Relaxed structures from a DFT study of one Ir atom on free-standing monolayer 1H-MoS2 with two neighbouring S vacancies in the upper face

They can include metastable forms and reference structures, such as a clean host or a free molecule. Learned potentials proposed many of the starting structures, and made any amorphous part.

A slab (IrMo27S52, net moment 3 μB), relaxed in r2SCAN+rVV10:
80
Lattice="14.2758 8.2421 0 -14.2758 8.2421 0 0 0 17" pbc="T T F"
S -0.814 1.455 6.762
S 2.382 1.435 6.937
S -2.405 4.166 6.943
S -10.265 6.857 6.949
S 11.863 6.868 6.911
S 0.774 15.1 6.854
S -5.558 4.131 7.036
S 0.82 4.151 6.966
S -7.128 6.889 7.05
S -3.973 6.905 7.046
S -0.788 6.916 7.027
S 10.292 9.633 6.97
S 5.568 12.349 7.04
S -0.776 12.368 7.016
S 2.368 12.366 7.019
S 3.98 4.12 7.091
S 7.135 4.141 7.104
S 2.397 6.875 7.075
S 5.559 6.869 7.108
S 8.728 6.884 7.076
S -5.562 9.648 7.086
S -2.383 9.648 7.064
S 0.801 9.63 7.061
S 3.969 9.616 7.081
S 7.14 9.61 7.071
S -8.738 9.655 7.071
S -3.968 12.382 7.068
Mo 13.5 7.916 8.296
Mo -2.321 2.3 8.417
Mo 0.684 2.268 8.428
Mo -11.94 7.791 8.393
Mo -0.797 5.033 8.523
Mo 0.78 13.35 8.54
Mo 3.908 2.273 8.613
Mo -7.137 5.048 8.598
Mo -3.958 5.044 8.57
Mo 2.366 5.019 8.609
Mo 8.744 5.062 8.641
Mo -8.743 7.8 8.58
Mo -5.553 7.801 8.62
Mo -2.376 7.803 8.603
Mo 0.794 7.793 8.612
Mo 3.966 7.791 8.649
Mo 7.16 7.798 8.647
Mo 10.383 7.823 8.558
Mo -7.153 10.547 8.65
Mo 5.561 10.541 8.625
Mo 8.751 10.544 8.59
Mo -3.959 10.56 8.632
Mo -0.782 10.561 8.61
Mo 2.375 10.559 8.614
Mo -2.326 13.319 8.57
Mo 3.958 13.292 8.556
Mo 5.547 5.038 8.665
S 2.038 1.196 10.086
S -2.326 4.049 10.062
S 0.71 4.018 10.073
S -5.53 4.133 10.144
S -0.796 6.837 10.131
S -10.415 6.895 10.051
S 10.461 9.648 10.077
S -0.746 12.45 10.132
S 5.536 12.396 10.148
S 2.347 12.456 10.123
S -2.111 15.233 10.059
S 3.916 4.087 10.189
S 7.152 4.137 10.209
S -7.163 6.881 10.155
S -3.953 6.86 10.155
S 2.358 6.85 10.179
S 5.561 6.884 10.21
S 8.814 6.917 10.166
S -8.781 9.603 10.173
S -5.548 9.628 10.19
S -2.363 9.635 10.171
S 0.794 9.634 10.17
S 3.96 9.647 10.186
S 7.177 9.644 10.18
S -3.907 12.417 10.165
Ir 0.589 15.59 10.238

A slab (IrMo27S52, net moment 3 μB), relaxed in r2SCAN+rVV10:
80
Lattice="14.2758 8.2421 0 -14.2758 8.2421 0 0 0 17" pbc="T T F"
Ir -11.814 7.814 6.284
S -10.17 6.771 7.321
S 0.718 15.044 7.313
S -0.833 1.375 7.373
S 2.361 1.518 7.356
S -2.413 4.125 7.505
S 0.791 4.165 7.48
S 11.914 6.883 7.461
S 10.308 9.634 7.52
S -0.781 12.33 7.514
S 2.363 12.303 7.476
S 5.569 12.321 7.545
S -5.558 4.119 7.571
S 3.979 4.128 7.586
S 7.146 4.13 7.607
S -7.128 6.88 7.57
S -3.977 6.878 7.585
S -0.806 6.89 7.562
S 2.388 6.867 7.583
S 5.564 6.86 7.611
S 8.738 6.871 7.587
S -8.734 9.64 7.562
S -5.554 9.627 7.602
S -2.389 9.62 7.587
S 0.785 9.595 7.571
S 3.976 9.587 7.583
S 7.149 9.6 7.589
S -3.954 12.371 7.582
Mo 0.715 2.262 8.918
Mo -12.064 7.779 8.934
Mo -0.716 16.06 8.888
Mo -2.32 2.27 9.001
Mo 0.821 13.309 8.984
Mo 3.915 13.26 9.027
Mo 3.924 2.266 9.102
Mo -7.154 5.038 9.114
Mo -3.967 5.026 9.118
Mo -0.807 5.015 9.066
Mo 2.362 5.015 9.112
Mo -8.771 7.801 9.078
Mo -5.562 7.786 9.147
Mo -2.385 7.786 9.139
Mo 0.789 7.773 9.132
Mo 10.381 7.813 9.083
Mo -7.153 10.532 9.147
Mo -3.956 10.548 9.15
Mo -0.785 10.539 9.123
Mo 2.372 10.525 9.107
Mo 5.556 10.522 9.133
Mo 8.745 10.532 9.126
Mo -5.523 13.292 9.15
Mo -2.313 13.319 9.076
Mo 5.551 5.029 9.163
Mo 3.966 7.773 9.155
Mo 7.162 7.783 9.156
S 2.13 1.246 10.536
S -10.513 6.889 10.509
S -2.331 4.041 10.62
S 0.726 3.999 10.589
S 10.435 9.624 10.629
S 2.337 12.434 10.602
S 5.499 12.392 10.645
S -0.72 12.457 10.621
S -2.153 15.236 10.572
S -5.558 4.124 10.676
S 3.922 4.079 10.685
S -0.798 6.825 10.666
S 2.361 6.834 10.692
S -7.201 6.873 10.667
S -3.968 6.851 10.693
S 5.562 6.866 10.716
S 8.806 6.897 10.682
S -8.79 9.591 10.668
S -5.557 9.622 10.704
S -2.365 9.628 10.697
S 0.795 9.618 10.681
S 3.955 9.627 10.691
S 7.161 9.625 10.698
S -7.124 12.363 10.709
S -3.893 12.413 10.677

A slab (IrMo27S52, net moment 3 μB), relaxed in r2SCAN+rVV10:
80
Lattice="14.2758 8.2421 0 -14.2758 8.2421 0 0 0 17" pbc="T T F"
Ir 13.397 7.734 6.273
S 11.708 6.763 7.25
S -0.835 1.468 7.352
S 0.858 15.028 7.351
S 2.412 1.391 7.459
S -2.423 4.141 7.515
S 0.818 4.143 7.496
S -10.277 6.879 7.496
S 10.29 9.654 7.502
S -0.769 12.33 7.502
S 2.375 12.317 7.515
S -5.565 4.135 7.586
S 3.977 4.115 7.604
S 7.135 4.12 7.618
S -7.135 6.881 7.599
S -3.979 6.884 7.601
S -0.798 6.882 7.574
S 2.391 6.866 7.599
S 5.552 6.859 7.621
S 8.701 6.875 7.577
S -8.723 9.63 7.605
S -5.56 9.622 7.621
S -2.386 9.614 7.595
S 0.797 9.599 7.585
S 3.972 9.597 7.602
S 7.131 9.612 7.595
S -3.971 12.343 7.577
S 5.561 12.353 7.575
Mo 0.747 2.235 8.946
Mo -11.964 7.769 8.947
Mo 13.644 7.879 8.888
Mo -2.354 2.28 9.005
Mo 10.368 7.832 9.044
Mo -2.31 13.308 9.044
Mo 0.801 13.308 9.006
Mo 3.923 2.265 9.13
Mo -7.149 5.043 9.144
Mo -3.967 5.034 9.134
Mo -0.798 5.002 9.075
Mo 2.369 5.013 9.131
Mo 8.747 5.051 9.143
Mo -8.75 7.787 9.131
Mo -2.378 7.782 9.15
Mo 0.792 7.773 9.144
Mo -0.782 10.541 9.124
Mo 2.376 10.533 9.134
Mo 8.737 10.538 9.125
Mo 3.933 13.292 9.075
Mo 5.549 5.028 9.177
Mo -5.559 7.788 9.171
Mo 3.964 7.777 9.171
Mo 7.15 7.788 9.16
Mo -7.147 10.535 9.177
Mo -3.956 10.542 9.16
Mo 5.55 10.534 9.151
S 12.148 7.016 10.471
S 2.152 1.242 10.583
S -2.334 4.044 10.628
S 0.735 3.987 10.6
S -10.454 6.885 10.602
S 10.421 9.613 10.616
S 2.336 12.442 10.629
S -0.74 12.462 10.615
S -5.549 4.118 10.693
S 3.927 4.084 10.707
S 7.161 4.135 10.721
S -0.792 6.815 10.675
S 2.361 6.837 10.707
S -7.174 6.87 10.708
S -3.957 6.856 10.71
S 5.563 6.869 10.728
S 8.815 6.904 10.667
S -8.776 9.602 10.707
S -5.546 9.627 10.727
S -2.358 9.63 10.703
S 0.791 9.621 10.692
S 3.957 9.63 10.711
S 7.16 9.628 10.704
S -3.889 12.425 10.666
S 5.506 12.391 10.676

A slab (IrMo27S52, net moment 3 μB), relaxed in r2SCAN+rVV10:
80
Lattice="14.2758 8.2421 0 -14.2758 8.2421 0 0 0 17" pbc="T T F"
Ir -10.328 10.483 6.339
S -0.86 1.342 7.337
S 2.203 1.288 7.251
S 0.737 15.057 7.334
S 0.787 4.1 7.418
S 3.989 4.205 7.405
S -10.315 6.876 7.415
S -8.615 9.593 7.441
S 2.358 12.327 7.447
S -2.353 15.117 7.429
S -5.556 4.109 7.523
S -2.416 4.106 7.453
S -7.124 6.856 7.517
S -3.971 6.87 7.532
S -0.802 6.876 7.504
S 2.379 6.859 7.515
S 5.578 6.857 7.547
S 8.747 6.871 7.538
S -2.375 9.616 7.54
S 0.791 9.601 7.522
S 3.972 9.59 7.526
S 7.148 9.601 7.536
S 10.303 9.623 7.477
S -0.782 12.339 7.476
S 5.562 12.34 7.5
S -7.102 12.367 7.54
S -3.941 12.366 7.54
S -5.53 9.626 7.555
Mo 0.694 2.219 8.892
Mo -12.002 7.738 8.876
Mo -0.737 16.05 8.877
Mo -2.335 2.26 8.964
Mo -0.801 4.993 9.001
Mo 2.351 4.984 9.026
Mo -8.755 7.774 9.026
Mo 10.379 7.807 9.046
Mo -10.369 10.468 9.042
Mo -2.316 13.314 9.046
Mo 0.798 13.321 8.959
Mo 3.931 13.288 8.994
Mo -7.145 5.03 9.071
Mo -3.963 5.018 9.067
Mo 5.581 5.008 9.09
Mo -5.556 7.78 9.093
Mo -2.376 7.775 9.085
Mo 0.793 7.763 9.071
Mo 3.966 7.758 9.085
Mo 7.162 7.78 9.101
Mo -3.941 10.54 9.107
Mo -0.776 10.536 9.08
Mo 2.375 10.528 9.061
Mo 5.552 10.522 9.079
Mo 8.742 10.526 9.079
Mo -7.123 10.555 9.102
Mo -5.515 13.289 9.099
S 0.733 3.98 10.525
S -10.455 6.884 10.514
S -12.113 9.483 10.473
S -2.328 4.04 10.568
S 3.928 4.04 10.577
S -5.551 4.117 10.631
S -3.961 6.846 10.638
S -0.787 6.806 10.605
S 2.366 6.805 10.618
S 5.557 6.847 10.648
S -7.183 6.867 10.622
S 8.797 6.893 10.636
S -8.788 9.603 10.59
S -2.352 9.614 10.65
S 0.805 9.604 10.629
S 3.957 9.61 10.63
S 7.152 9.62 10.645
S 10.423 9.619 10.591
S -3.897 12.403 10.638
S -0.721 12.448 10.588
S 2.347 12.437 10.561
S 5.503 12.385 10.598
S -2.172 15.221 10.55
S -5.545 9.615 10.657
S -7.118 12.37 10.661

A slab (IrMo27S52, net moment 1 μB), relaxed in r2SCAN+rVV10:
80
Lattice="14.2758 8.2421 0 -14.2758 8.2421 0 0 0 17" pbc="T T F"
Ir -11.834 7.82 6.285
S -10.187 6.781 7.317
S 0.697 15.053 7.313
S -0.854 1.384 7.373
S 2.341 1.526 7.357
S -2.433 4.135 7.504
S 0.771 4.175 7.478
S 11.892 6.891 7.46
S 10.288 9.644 7.519
S -0.802 12.339 7.513
S 2.344 12.313 7.475
S 5.549 12.331 7.543
S -5.578 4.129 7.57
S 3.959 4.138 7.585
S 7.125 4.14 7.607
S -7.148 6.891 7.569
S -3.997 6.888 7.584
S -0.826 6.901 7.561
S 2.368 6.877 7.582
S 5.545 6.87 7.61
S 8.718 6.881 7.586
S -5.574 9.637 7.601
S -2.409 9.63 7.586
S 0.765 9.605 7.57
S 3.956 9.597 7.581
S 7.13 9.61 7.588
S -8.754 9.65 7.562
S -3.975 12.381 7.581
Mo 0.694 2.273 8.917
Mo -12.087 7.79 8.934
Mo 13.538 7.825 8.887
Mo -2.339 2.281 9
Mo 0.801 13.318 8.983
Mo 3.895 13.271 9.025
Mo 3.904 2.276 9.101
Mo -7.174 5.049 9.113
Mo -3.987 5.036 9.118
Mo -0.826 5.025 9.064
Mo 2.342 5.025 9.111
Mo 8.732 5.059 9.149
Mo -8.792 7.811 9.077
Mo -5.582 7.796 9.146
Mo -2.405 7.796 9.138
Mo 0.769 7.783 9.13
Mo 10.36 7.823 9.083
Mo -7.173 10.542 9.147
Mo -0.805 10.549 9.122
Mo 2.352 10.535 9.106
Mo 5.536 10.533 9.132
Mo 8.726 10.543 9.125
Mo -3.976 10.557 9.149
Mo -2.334 13.329 9.076
Mo 5.53 5.04 9.162
Mo 3.946 7.783 9.154
Mo 7.142 7.794 9.156
S 2.11 1.258 10.536
S -10.534 6.899 10.507
S 0.706 4.009 10.588
S -2.351 4.052 10.619
S 12.102 7.003 10.572
S 10.415 9.634 10.628
S 2.318 12.444 10.601
S 5.478 12.403 10.644
S -0.74 12.467 10.62
S -5.578 4.134 10.675
S 3.902 4.09 10.684
S 7.131 4.131 10.708
S -0.818 6.835 10.665
S 2.341 6.844 10.691
S -7.221 6.883 10.666
S -3.988 6.861 10.692
S 5.542 6.876 10.715
S 8.785 6.907 10.682
S -8.81 9.601 10.667
S -5.578 9.632 10.704
S -2.385 9.638 10.696
S 0.775 9.628 10.68
S 3.935 9.638 10.69
S 7.141 9.636 10.697
S -3.914 12.422 10.677

A slab (IrMo27S52, net moment 3 μB), relaxed in r2SCAN+rVV10:
80
Lattice="14.2758 8.2421 0 -14.2758 8.2421 0 0 0 17" pbc="T T F"
S -0.83 1.678 6.694
S 2.396 1.415 7.004
S 0.823 4.208 7.008
S -2.464 4.273 6.959
S -10.195 6.791 6.984
S 10.204 9.642 6.991
S -2.512 15.032 6.988
S -5.587 4.145 7.092
S 8.646 6.841 7.122
S -7.106 6.883 7.123
S -3.991 6.94 7.127
S -0.803 6.941 7.106
S 7.102 9.591 7.136
S -0.797 12.321 7.134
S 2.38 12.326 7.104
S 5.558 12.325 7.126
S 3.974 4.092 7.176
S 7.117 4.123 7.203
S 5.526 6.84 7.192
S 2.388 6.872 7.16
S -8.741 9.65 7.163
S -2.396 9.642 7.174
S 0.796 9.615 7.169
S 3.961 9.585 7.165
S -5.575 9.651 7.185
S -3.979 12.353 7.17
S 0.602 15.204 7.429
Ir 12.995 8.322 8.24
Mo 0.68 2.32 8.427
Mo -2.379 2.415 8.407
Mo -11.736 7.792 8.471
Mo -0.825 5.05 8.577
Mo -3.99 5.074 8.634
Mo 10.271 7.783 8.587
Mo 8.713 10.553 8.636
Mo 3.961 13.266 8.645
Mo 3.888 2.245 8.697
Mo -7.141 5.043 8.67
Mo 2.353 5.013 8.681
Mo 8.723 5.054 8.733
Mo -8.71 7.771 8.655
Mo -5.561 7.803 8.713
Mo -2.392 7.799 8.699
Mo 0.787 7.777 8.704
Mo 3.953 7.77 8.741
Mo 7.127 7.777 8.72
Mo -3.981 10.546 8.742
Mo -0.789 10.528 8.728
Mo 2.393 10.523 8.713
Mo 5.549 10.513 8.705
Mo -2.339 13.227 8.687
Mo 0.802 13.199 8.676
Mo 5.527 5.019 8.759
Mo -7.165 10.537 8.751
Mo 0.408 15.65 9.789
S 0.682 4.01 10.116
S -2.364 4.074 10.108
S 12.089 7.027 10.056
S 10.423 9.66 10.084
S 1.917 1.138 10.222
S -5.545 4.124 10.208
S -0.81 6.82 10.216
S -10.344 6.87 10.164
S -7.155 6.862 10.244
S -3.97 6.858 10.246
S 8.772 6.916 10.247
S 7.171 9.634 10.247
S 5.543 12.372 10.223
S 3.889 4.059 10.269
S 7.134 4.129 10.306
S 2.345 6.824 10.27
S 5.544 6.865 10.299
S -8.796 9.576 10.251
S -5.569 9.618 10.297
S -2.382 9.612 10.282
S 0.804 9.601 10.27
S 3.969 9.615 10.284
S -3.939 12.4 10.282
S -0.765 12.392 10.29
S 2.388 12.397 10.259

A slab (IrMo27S52, net moment 3 μB), relaxed in r2SCAN+rVV10:
80
Lattice="14.2758 8.2421 0 -14.2758 8.2421 0 0 0 17" pbc="T T F"
S -0.943 0.729 6.174
S 1.021 15.04 7.259
S 11.692 6.778 7.35
S -2.458 4.163 7.531
S 2.402 12.324 7.539
S -0.785 12.362 7.529
S 0.879 4.136 7.557
S -10.216 6.887 7.573
S -0.795 6.872 7.633
S 8.633 6.856 7.632
S -11.721 9.614 7.576
S 0.781 9.606 7.636
S 10.103 9.644 7.568
S -3.987 12.352 7.631
S 5.569 12.353 7.635
S -5.609 4.136 7.676
S 4.019 4.103 7.716
S -7.118 6.892 7.681
S -3.987 6.892 7.674
S 2.396 6.862 7.677
S 5.526 6.851 7.7
S -8.663 9.637 7.703
S -5.539 9.635 7.702
S -2.38 9.623 7.656
S 3.946 9.6 7.661
S 7.058 9.609 7.671
S -7.14 12.359 7.707
Ir -0.833 2.278 7.756
Mo 13.548 7.865 8.282
Mo -11.892 7.739 9.022
Mo 0.843 13.382 8.975
Mo -0.791 4.985 9.116
Mo 10.262 7.853 9.086
Mo 3.956 13.289 9.127
Mo -2.335 13.358 9.06
Mo 1.08 2.242 9.16
Mo -2.723 2.297 9.171
Mo -3.996 5.047 9.213
Mo 2.402 5.027 9.23
Mo -7.165 5.055 9.227
Mo 8.741 5.05 9.216
Mo -8.706 7.793 9.224
Mo -2.371 7.783 9.211
Mo 0.787 7.777 9.204
Mo 3.949 7.79 9.246
Mo 7.102 7.786 9.236
Mo 5.502 10.541 9.222
Mo 8.623 10.529 9.235
Mo -3.935 10.56 9.227
Mo -0.779 10.578 9.17
Mo 2.353 10.551 9.177
Mo 5.564 5.036 9.276
Mo -5.545 7.802 9.252
Mo -10.252 10.491 9.265
Mo -7.104 10.541 9.275
S 12.276 7.218 10.282
S 2.305 12.489 10.647
S -0.718 12.565 10.621
S 0.803 4.035 10.72
S -2.405 4.079 10.724
S -10.411 6.847 10.678
S -0.79 6.797 10.726
S 8.782 6.897 10.728
S 0.774 9.648 10.742
S -3.852 12.467 10.719
S -5.586 4.136 10.778
S 3.964 4.101 10.814
S -7.15 6.875 10.8
S -3.953 6.868 10.783
S 2.36 6.863 10.785
S 5.539 6.882 10.818
S -11.937 9.394 10.795
S 10.209 9.543 10.819
S -8.688 9.593 10.826
S -5.497 9.64 10.814
S -2.332 9.65 10.759
S 7.059 9.619 10.798
S 3.905 9.654 10.778
S -7.091 12.387 10.817
S 5.488 12.394 10.751

A slab (IrMo27S52, net moment 3 μB), relaxed in r2SCAN+rVV10:
80
Lattice="14.2758 8.2421 0 -14.2758 8.2421 0 0 0 17" pbc="T T F"
Ir 0.799 0.513 6.411
S -1.081 1.438 7.036
S -11.642 9.691 7.119
S 11.865 6.861 7.236
S 0.758 14.94 7.191
S -2.463 4.158 7.336
S 0.808 4.162 7.267
S -10.23 6.844 7.26
S 2.384 12.277 7.329
S -5.578 4.129 7.439
S 4.021 4.147 7.428
S -7.12 6.881 7.44
S -3.989 6.891 7.449
S -0.809 6.895 7.399
S 2.396 6.871 7.424
S 8.719 6.87 7.443
S -8.668 9.645 7.442
S -2.395 9.612 7.447
S 0.789 9.592 7.425
S 3.979 9.585 7.444
S 10.238 9.65 7.37
S -0.804 12.293 7.35
S 5.576 12.336 7.411
S -3.965 12.366 7.443
S 5.572 6.865 7.475
S -5.544 9.633 7.479
S 7.131 9.608 7.457
S -7.116 12.373 7.481
Mo 0.712 2.237 8.641
Mo -11.911 7.748 8.648
Mo 13.469 7.852 8.606
Mo -2.379 2.298 8.828
Mo 0.803 13.242 8.821
Mo 3.963 2.294 8.946
Mo -0.81 5.001 8.875
Mo 2.37 5.006 8.933
Mo -8.75 7.783 8.949
Mo 10.372 7.812 8.916
Mo -2.316 13.33 8.91
Mo 3.935 13.286 8.883
Mo -7.153 5.046 8.991
Mo -3.981 5.04 8.978
Mo 5.563 5.038 9.028
Mo 8.756 5.059 9.018
Mo -5.559 7.795 9.023
Mo -2.382 7.779 8.995
Mo 0.79 7.763 8.973
Mo 3.966 7.77 9.013
Mo 7.159 7.791 9.024
Mo -7.126 10.542 9.034
Mo -3.946 10.549 9.021
Mo -0.79 10.526 8.978
Mo 2.379 10.517 8.969
Mo 5.545 10.528 9.001
Mo 8.719 10.543 8.995
S 2.124 1.238 10.25
S 0.721 3.937 10.358
S -10.495 6.894 10.388
S 12.16 7.032 10.384
S -2.329 4.051 10.45
S 3.915 4.089 10.534
S -0.788 6.792 10.5
S 2.354 6.81 10.53
S -7.192 6.879 10.548
S 8.819 6.913 10.542
S -8.78 9.6 10.537
S 0.795 9.602 10.532
S 10.424 9.624 10.473
S -3.874 12.43 10.535
S -0.731 12.45 10.464
S 2.344 12.432 10.452
S 5.488 12.4 10.51
S -5.559 4.131 10.551
S 7.163 4.138 10.587
S -3.96 6.855 10.561
S 5.56 6.871 10.583
S -5.537 9.628 10.589
S -2.355 9.617 10.561
S 3.949 9.619 10.556
S 7.146 9.631 10.57

A slab (IrMo27S52, net moment 3 μB), relaxed in r2SCAN+rVV10:
80
Lattice="14.2758 8.2421 0 -14.2758 8.2421 0 0 0 17" pbc="T T F"
S 0.978 15.025 6.732
S 2.625 12.212 6.783
S 11.701 6.784 6.938
S -2.394 4.193 7.041
S 0.8 4.226 7.003
S -10.229 6.91 6.969
S -11.863 9.622 6.998
S 0.765 9.643 7.04
S 4.028 9.554 7.034
S 10.284 9.642 7.039
S -4.141 12.293 7.037
S 5.676 12.349 7.005
S -0.841 12.449 6.993
S 3.943 4.123 7.114
S 7.069 4.11 7.131
S -5.509 4.163 7.076
S 5.539 6.843 7.105
S -7.114 6.907 7.088
S -3.965 6.929 7.114
S -0.813 6.921 7.095
S 2.372 6.904 7.082
S 8.66 6.855 7.097
S -8.734 9.644 7.108
S -5.59 9.62 7.137
S 7.158 9.605 7.064
S -2.389 9.671 7.104
S -0.802 1.342 7.27
Mo 1.162 13.173 8.294
Mo -11.911 7.694 8.446
Mo -0.698 14.792 8.381
Mo 0.849 2.389 8.509
Mo 2.435 10.519 8.533
Mo 4.046 13.27 8.487
Mo 3.924 2.27 8.647
Mo -2.446 2.388 8.585
Mo -7.105 5.057 8.618
Mo -0.796 5.059 8.623
Mo 2.354 5.078 8.638
Mo -8.738 7.794 8.627
Mo 0.789 7.838 8.629
Mo 3.967 7.786 8.642
Mo 10.251 7.828 8.604
Mo 5.577 10.535 8.594
Mo -0.776 10.64 8.587
Mo 8.723 10.563 8.621
Mo -2.662 13.245 8.577
Mo 5.506 5.033 8.685
Mo 8.654 5.025 8.675
Mo -3.948 5.085 8.65
Mo -5.563 7.8 8.681
Mo -2.379 7.846 8.666
Mo 7.115 7.792 8.652
Mo -7.179 10.533 8.696
Mo -4.001 10.549 8.678
Ir -0.701 0.487 9.356
S -0.645 12.767 9.942
S -10.416 6.822 10.082
S -12.061 9.474 10.109
S 0.808 9.721 10.137
S 2.476 12.392 10.054
S 5.563 12.384 10.127
S -5.539 4.149 10.191
S -2.345 4.125 10.198
S 0.764 4.099 10.165
S 3.894 4.107 10.215
S -7.172 6.866 10.205
S -3.952 6.906 10.228
S -0.782 6.901 10.189
S 2.357 6.91 10.2
S 5.53 6.884 10.223
S 8.708 6.901 10.198
S 11.9 7.011 10.185
S -8.788 9.594 10.223
S -5.575 9.617 10.245
S 3.975 9.644 10.153
S 7.135 9.648 10.182
S -2.322 9.72 10.197
S 10.317 9.656 10.167
S 7.077 4.124 10.252
S -4.05 12.36 10.268

A slab (IrMo27S52, net moment 3 μB), relaxed in r2SCAN+rVV10:
80
Lattice="14.2758 8.2421 0 -14.2758 8.2421 0 0 0 17" pbc="T T F"
S -0.804 1.619 6.743
S 2.495 12.286 6.93
S 2.383 1.377 7.025
S 0.82 4.167 6.998
S -2.438 4.252 6.954
S 11.764 6.798 6.953
S -10.3 6.879 7.047
S 10.247 9.668 6.958
S -0.852 12.307 7.031
S 3.964 4.106 7.111
S -5.567 4.168 7.06
S 5.536 6.838 7.101
S -7.14 6.904 7.108
S -3.987 6.934 7.106
S -0.81 6.923 7.071
S 2.375 6.865 7.089
S 8.657 6.852 7.051
S -8.738 9.626 7.133
S -5.566 9.639 7.147
S -2.381 9.637 7.137
S 0.775 9.608 7.089
S 4 9.565 7.059
S 7.13 9.612 7.059
S -7.151 12.353 7.135
S -3.982 12.351 7.115
S 5.584 12.365 7.063
S 0.609 15.182 7.324
Ir 13.013 8.257 8.261
Mo -2.335 2.41 8.42
Mo 0.717 2.306 8.455
Mo 10.271 7.801 8.531
Mo 0.873 13.094 8.468
Mo -0.811 5.046 8.563
Mo 2.357 5.027 8.633
Mo -7.134 5.054 8.637
Mo -3.973 5.071 8.615
Mo -11.888 7.802 8.582
Mo 0.789 7.782 8.642
Mo 3.963 7.767 8.649
Mo 7.126 7.788 8.635
Mo 2.422 10.495 8.591
Mo 5.562 10.523 8.619
Mo 8.726 10.564 8.585
Mo 3.967 13.27 8.584
Mo 3.913 2.279 8.657
Mo 5.533 5.029 8.679
Mo 8.722 5.057 8.666
Mo -8.745 7.779 8.66
Mo -5.565 7.804 8.688
Mo -2.383 7.802 8.671
Mo -7.159 10.537 8.702
Mo -3.968 10.549 8.699
Mo -0.775 10.558 8.67
Mo -2.379 13.262 8.65
Mo 0.07 15.008 9.739
S 10.415 9.665 10.048
S 0.703 4.025 10.114
S -2.34 4.079 10.109
S 11.945 6.986 10.095
S 2.407 12.341 10.122
S 2.176 1.323 10.155
S -5.54 4.123 10.175
S 3.914 4.104 10.218
S 7.132 4.142 10.239
S -10.395 6.844 10.178
S -0.79 6.835 10.182
S 2.36 6.847 10.203
S -7.163 6.863 10.224
S -3.965 6.864 10.22
S 5.547 6.875 10.215
S 8.746 6.927 10.173
S -8.784 9.602 10.23
S -2.356 9.635 10.237
S 0.832 9.62 10.185
S 3.982 9.609 10.185
S 7.165 9.637 10.171
S -3.959 12.4 10.231
S 5.542 12.366 10.164
S -0.716 12.523 10.245
S -5.563 9.627 10.257

A slab (IrMo27S52, net moment 3 μB), relaxed in r2SCAN+rVV10:
80
Lattice="14.2758 8.2421 0 -14.2758 8.2421 0 0 0 17" pbc="T T F"
S 13.021 8.727 6.142
Ir -0.006 1.987 6.985
S 0.925 15.063 7.326
S -2.568 14.899 7.399
S 10.333 9.678 7.504
S -5.548 4.171 7.63
S -2.361 4.191 7.58
S 8.662 6.848 7.605
S -10.286 6.923 7.603
S 7.143 9.621 7.633
S -0.774 12.329 7.578
S 2.398 12.33 7.566
S 5.579 12.37 7.627
S 2.267 1.387 7.654
S 0.741 4.117 7.71
S 3.954 4.116 7.748
S 7.114 4.119 7.727
S 2.378 6.85 7.736
S -7.144 6.916 7.697
S -3.968 6.919 7.703
S -0.796 6.91 7.715
S 5.531 6.857 7.708
S -5.574 9.633 7.736
S -2.388 9.631 7.713
S 0.791 9.604 7.69
S 3.969 9.601 7.675
S -8.769 9.657 7.738
S -4 12.321 7.669
Mo 13.443 7.945 8.381
Mo -2.209 2.3 8.956
Mo 10.346 7.826 9.02
Mo 0.839 13.372 9.019
Mo -11.979 7.714 9.07
Mo 8.773 10.559 9.138
Mo -2.336 13.302 9.12
Mo 3.956 13.3 9.138
Mo -3.956 5.043 9.198
Mo -0.81 5.047 9.242
Mo -7.137 5.053 9.208
Mo 8.738 5.062 9.228
Mo -8.763 7.801 9.245
Mo 7.157 7.801 9.208
Mo 5.569 10.547 9.2
Mo -0.775 10.571 9.227
Mo 2.381 10.558 9.205
Mo 0.715 2.271 9.337
Mo 3.906 2.29 9.293
Mo 2.38 5.02 9.303
Mo 5.545 5.044 9.291
Mo -5.561 7.797 9.276
Mo -2.379 7.81 9.275
Mo 0.795 7.795 9.275
Mo 3.968 7.797 9.266
Mo -7.159 10.544 9.295
Mo -3.966 10.552 9.273
S 12.235 7.135 10.334
S 10.515 9.628 10.574
S -2.344 3.971 10.678
S -5.532 4.104 10.74
S -10.451 6.849 10.717
S 8.842 6.95 10.705
S 7.206 9.651 10.734
S 5.526 12.389 10.735
S -0.7 12.54 10.678
S 2.331 12.488 10.676
S 7.167 4.157 10.828
S -3.962 6.843 10.81
S -7.175 6.86 10.8
S -0.8 6.874 10.826
S 2.385 6.88 10.838
S 5.587 6.909 10.812
S -12.072 9.437 10.794
S -8.774 9.61 10.835
S -5.553 9.631 10.841
S -2.354 9.669 10.818
S 0.808 9.67 10.794
S 3.977 9.67 10.78
S -3.893 12.453 10.763
S 0.735 4.08 10.856
S 3.951 4.109 10.858
